Computed properties of Mg4Al3GaTe4Se6 (Cm)

Mg4Al3GaTe4Se6 was derived from Mg2Ga2S2Se3 (P-3m1; itself a constructed crystal) by replacing S by Te, then replacing 75% of the Ga by Al in an ordered pattern.

Structure relaxed by rev-vdW-DF2 in the program VASP. Relaxed separately: the machine-learned potential PET-OMAD-S+D3(BJ) and BEEF-vdW (VASP).

Computing times, on virtual CPUs of a shared Intel Xeon server
Method | k-points | One run
rev-vdW-DF2 (VASP) | 5×5×5 | 4.7 min on 12 CPUs
BEEF-vdW (VASP) | 5×5×5 | 3.9 min on 16 CPUs
HSE06+D3(BJ) (VASP) | 3×3×3 | 18 min on 16 CPUs
PET-OMAD-S+D3(BJ) | n/a | under 1 s on 1 CPU
One run is the wall time to compute the 18-atom cell from scratch, at fixed geometry with those k-points, plus any analysis of its bands, orbitals and charges, which differs between methods.

BEEF-vdW is a GGA with nonlocal correlation for dispersion forces, fitted with surface chemistry in mind.

data_Mg4Al3GaTe4Se6
_symmetry_space_group_name_H-M 'Cm'
_symmetry_Int_Tables_number 8
_cell_length_a 34.052
_cell_length_b 4.023
_cell_length_c 6.925
_cell_angle_alpha 90
_cell_angle_beta 101.7
_cell_angle_gamma 90
loop_
_atom_site_label
_atom_site_fract_x
_atom_site_fract_y
_atom_site_fract_z
Mg1 0.453 0 0.7821
Mg2 0.9534 0 0.2918
Mg3 0.5466 0 0.211
Mg4 0.047 0 0.7142
Te1 0.0953 0 0.4262
Te2 0.5957 0 0.9267
Te3 0.9037 0 0.5729
Te4 0.4061 0 0.074
Al1 0.1711 0 0.5059
Al2 0.6714 0 0.006
Al3 0.8277 0 0.4921
Ga1 0.3299 0 0.998
Se1 0.9999 0 0.9991
Se2 0.5002 0 0.5003
Se3 0.2978 0 0.6283
Se4 0.7974 0 0.1309
Se5 0.7018 0 0.3706
Se6 0.202 0 0.87

Property | Method and value
Formation energy (eV/atom) | rev-vdW-DF2 gives −0.773, PET-OMAD-S+D3(BJ) gives −0.710, BEEF-vdW gives −0.754
Volume per atom (Å³) | rev-vdW-DF2 gives 25.80, PET-OMAD-S+D3(BJ) gives 24.08, BEEF-vdW gives 27.24
Bulk modulus (GPa) | PET-OMAD-S+D3(BJ) gives 45

It has no band gap in rev-vdW-DF2.

At 0 K, PET-OMAD-S+D3(BJ) finds no imaginary vibration in a supercell of 72 atoms.